Relaxed structures from a DFT study of interstitial C at the coincidence interface of RuAl(110) with Ta-terminated WC-type TaN(0001)

They can include metastable forms and reference structures, such as a clean host or a free molecule. Learned potentials proposed many of the starting structures, and made any amorphous part.

A slab (Al72CN60Ru72Ta80), relaxed in r2SCAN with the first 64 atoms held:
285
Lattice="5.9655 8.4365 0 -11.931 8.4365 0 0 0 34.61" pbc="T T F"
N -7.121 5.087 13.635
N -4.138 9.305 13.635
N 0.288 2.91 13.717
N -2.124 4.574 13.695
N 0.577 5.854 13.723
N -4.454 6.329 13.667
N -9.497 6.762 13.686
N 3.271 7.128 13.717
N -1.829 7.568 13.686
N -6.803 8.029 13.68
N 0.858 8.792 13.695
N -9.223 9.69 13.701
N 3.56 10.072 13.723
N -1.472 10.547 13.667
N -6.514 10.981 13.686
N 1.154 11.786 13.686
N -3.82 12.247 13.68
N -8.938 12.615 13.714
N -6.24 13.908 13.701
N -5.955 16.833 13.714
Ta -5.48 4.962 15.148
Ta -7.744 6.663 15.117
Ta -5.074 7.925 15.134
Ta -2.498 9.18 15.148
Ta -4.761 10.881 15.117
Ta -2.091 12.143 15.134
Ta -0.699 1.495 15.214
Ta -3.192 3.158 15.166
Ta -0.463 4.375 15.161
Ta 2.284 5.713 15.214
Ta -2.798 6.119 15.161
Ta -0.21 7.376 15.166
Ta -10.173 8.265 15.16
Ta 2.52 8.593 15.161
Ta -7.499 9.578 15.185
Ta 0.185 10.337 15.161
Ta -9.926 11.238 15.174
Ta -7.19 12.484 15.16
Ta -4.517 13.796 15.185
Ta -6.944 15.456 15.174
Ru -2.602 7.623 17.318
Ru 0.381 11.841 17.318
Ru 0.407 3.446 17.375
Ru -8.766 7.546 17.354
Ru -5.931 7.513 17.41
Ru 3.39 7.664 17.375
Ru -2.948 11.731 17.41
Ru -5.783 11.764 17.354
Ru -8.652 11.877 17.371
Ru -5.669 16.095 17.371
Ru -2.416 3.528 17.461
Ru 0.566 7.746 17.461
Al -7.264 5.331 17.554
Al -4.137 5.532 17.618
Al -1.043 5.674 17.604
Al -4.282 9.549 17.554
Al -10.13 9.738 17.606
Al -1.155 9.75 17.618
Al 1.939 9.892 17.604
Al -7.148 13.956 17.606
Al -1.139 1.342 17.839
Al 1.844 5.56 17.839
Al -7.227 9.692 17.823
Al -4.244 13.91 17.823
N -5.97 16.841 5.323
Ta -0.69 1.495 6.46
Ta -3.098 3.219 6.517
Ta -0.392 4.491 6.522
Ta -5.454 4.905 6.502
Ta 2.265 5.73 6.525
Ta -2.774 6.168 6.511
Ta -7.829 6.573 6.505
Ta -0.092 7.432 6.518
Ta -5.156 7.859 6.504
Ta -10.265 8.271 6.453
Ta 2.566 8.692 6.542
Ta -2.472 9.123 6.504
Ta -7.534 9.55 6.511
Ta 0.211 10.383 6.51
Ta -4.859 10.812 6.506
Ta -9.931 11.238 6.543
Ta -2.177 12.078 6.503
Ta -7.254 12.467 6.518
Ta -4.559 13.74 6.53
Ta -6.939 15.47 6.453
N 0.304 2.95 7.989
N -2.086 4.622 7.984
N 0.598 5.879 7.992
N -4.462 6.311 7.973
N 3.262 7.135 7.987
N -1.78 7.574 7.978
N -6.841 8 7.973
N 0.902 8.832 7.985
N -4.162 9.266 7.971
N -9.22 9.693 7.983
N 3.562 10.11 7.987
N -1.479 10.529 7.972
N -6.553 10.948 7.98
N 1.2 11.791 7.98
N -3.868 12.221 7.973
N -8.95 12.624 7.989
N -1.179 13.483 7.972
N -6.261 13.877 7.98
N -3.552 15.154 7.974
C -5.963 16.848 7.966
Ta -0.694 1.526 9.381
Ta -3.077 3.212 9.391
Ta -0.395 4.476 9.398
Ta -5.456 4.905 9.377
Ta 2.29 5.74 9.401
Ta -2.774 6.169 9.385
Ta -7.838 6.598 9.375
Ta -0.093 7.429 9.394
Ta -5.154 7.863 9.375
Ta -10.228 8.28 9.371
Ta 2.592 8.691 9.397
Ta -2.472 9.125 9.376
Ta -7.541 9.549 9.385
Ta 0.208 10.385 9.384
Ta -4.857 10.817 9.378
Ta -9.939 11.226 9.399
Ta -2.173 12.081 9.375
Ta -7.25 12.497 9.391
Ta -4.563 13.771 9.384
Ta -6.956 15.443 9.375
N -2.088 4.611 10.838
N -7.142 5.053 10.814
N 0.599 5.874 10.845
N -4.462 6.313 10.82
N 3.279 7.141 10.85
N -1.785 7.57 10.828
N -6.842 8.012 10.823
N 0.895 8.828 10.836
N -4.159 9.272 10.814
N -9.23 9.689 10.842
N 3.579 10.09 10.847
N -1.479 10.532 10.819
N -6.549 10.956 10.829
N 1.197 11.788 10.828
N -3.86 12.23 10.821
N -8.943 12.635 10.848
N -6.247 13.904 10.84
N -3.568 15.171 10.83
N -5.96 16.854 10.846
N 0.301 2.923 10.851
Ta -7.832 6.614 12.25
Ta -0.7 1.51 12.297
Ta -3.09 3.193 12.277
Ta -0.405 4.462 12.286
Ta -5.453 4.913 12.258
Ta 2.283 5.73 12.303
Ta -2.781 6.158 12.269
Ta -0.107 7.413 12.279
Ta -5.146 7.876 12.252
Ta -10.228 8.287 12.271
Ta 2.577 8.681 12.285
Ta -2.47 9.131 12.257
Ta -7.534 9.563 12.28
Ta 0.201 10.376 12.268
Ta -4.848 10.832 12.251
Ta -9.938 11.224 12.285
Ta -2.163 12.094 12.252
Ta -7.244 12.507 12.277
Ta -4.55 13.781 12.279
Ta -6.954 15.443 12.279
Al -4.137 3.456 19.609
Ru -5.68 5.512 19.606
Ru -2.641 5.551 19.636
Al -4.176 7.6 19.6
Al -1.154 7.674 19.609
Ru -2.698 9.73 19.606
Ru 0.341 9.769 19.636
Al -1.193 11.818 19.6
Ru 0.362 1.306 19.729
Al -1.113 3.437 19.714
Al 1.818 3.446 19.679
Ru 3.345 5.524 19.729
Ru 0.319 5.563 19.703
Al -10.144 7.591 19.67
Al -7.213 7.603 19.697
Al 1.87 7.655 19.713
Al 4.801 7.664 19.679
Ru -8.698 9.733 19.715
Ru -5.661 9.69 19.665
Ru 3.302 9.781 19.703
Al -7.161 11.809 19.67
Al -4.231 11.821 19.697
Ru -2.679 13.909 19.665
Ru -5.715 13.952 19.715
Al -4.164 5.531 21.743
Ru -2.668 7.641 21.739
Al -1.182 9.749 21.743
Ru 0.315 11.859 21.739
Al -1.165 1.323 21.815
Ru -2.672 3.43 21.77
Ru 0.327 3.434 21.802
Al -7.143 5.513 21.776
Al -1.185 5.539 21.799
Al 1.818 5.541 21.815
Ru -8.65 7.619 21.789
Ru -5.655 7.623 21.761
Ru 0.311 7.648 21.77
Ru 3.309 7.652 21.802
Al -7.152 9.728 21.794
Al -4.16 9.732 21.776
Al 1.797 9.757 21.799
Ru -8.635 11.849 21.795
Ru -5.667 11.837 21.789
Ru -2.672 11.841 21.761
Al -4.17 13.946 21.794
Ru -5.652 16.067 21.795
Al -10.131 9.744 21.853
Al -7.148 13.962 21.853
Ru 0.309 1.317 23.931
Al -4.168 3.422 23.87
Al -1.181 3.43 23.89
Al 1.81 3.423 23.907
Ru -5.648 5.531 23.886
Ru -2.68 5.533 23.892
Ru 0.314 5.539 23.909
Ru 3.291 5.535 23.931
Al -10.13 7.637 23.904
Al -7.144 7.631 23.882
Al -4.157 7.642 23.864
Al -1.185 7.64 23.87
Al 1.802 7.649 23.89
Al 4.793 7.641 23.907
Ru -8.629 9.743 23.923
Ru -5.655 9.741 23.899
Ru -2.665 9.749 23.886
Ru 0.303 9.751 23.892
Ru 3.297 9.757 23.909
Al -4.162 11.849 23.882
Al -7.147 11.856 23.904
Al -1.174 11.86 23.864
Ru -5.646 13.962 23.923
Ru -2.672 13.959 23.899
Al -1.186 1.317 26.022
Ru -2.675 3.43 25.983
Ru 0.309 3.427 25.996
Al -7.142 5.532 25.995
Al -4.165 5.534 25.997
Al -1.181 5.536 26.002
Al 1.797 5.535 26.022
Ru -8.632 7.638 25.993
Ru -5.65 7.639 25.978
Ru -2.672 7.642 25.975
Ru 0.308 7.648 25.983
Ru 3.292 7.645 25.996
Al -7.14 9.75 26.015
Al -10.124 9.752 26.025
Al -4.16 9.75 25.995
Al -1.182 9.752 25.997
Al 1.801 9.754 26.002
Ru -8.634 11.862 26.004
Ru -5.649 11.857 25.993
Ru -2.667 11.857 25.978
Ru 0.311 11.861 25.975
Al -7.141 13.97 26.025
Al -4.157 13.968 26.015
Ru -5.651 16.08 26.004
Ru 0.309 1.316 28.111
Al -4.167 3.426 28.069
Al -1.187 3.423 28.077
Al 1.8 3.424 28.087
Ru -5.654 5.534 28.089
Ru -2.674 5.535 28.091
Ru 0.303 5.535 28.104
Ru 3.292 5.534 28.111
Al -10.121 7.646 28.086
Al -7.136 7.647 28.073
Al -4.16 7.642 28.066
Al -1.184 7.644 28.069
Al 1.796 7.641 28.077
Al 4.783 7.642 28.087
Ru -8.629 9.753 28.11
Ru -5.643 9.753 28.097
Ru -2.671 9.752 28.089
Ru 0.309 9.754 28.091
Ru 3.286 9.753 28.104
Al -7.138 11.864 28.086
Al -4.154 11.865 28.073
Al -1.177 11.86 28.066
Ru -5.646 13.971 28.11
Ru -2.66 13.971 28.097
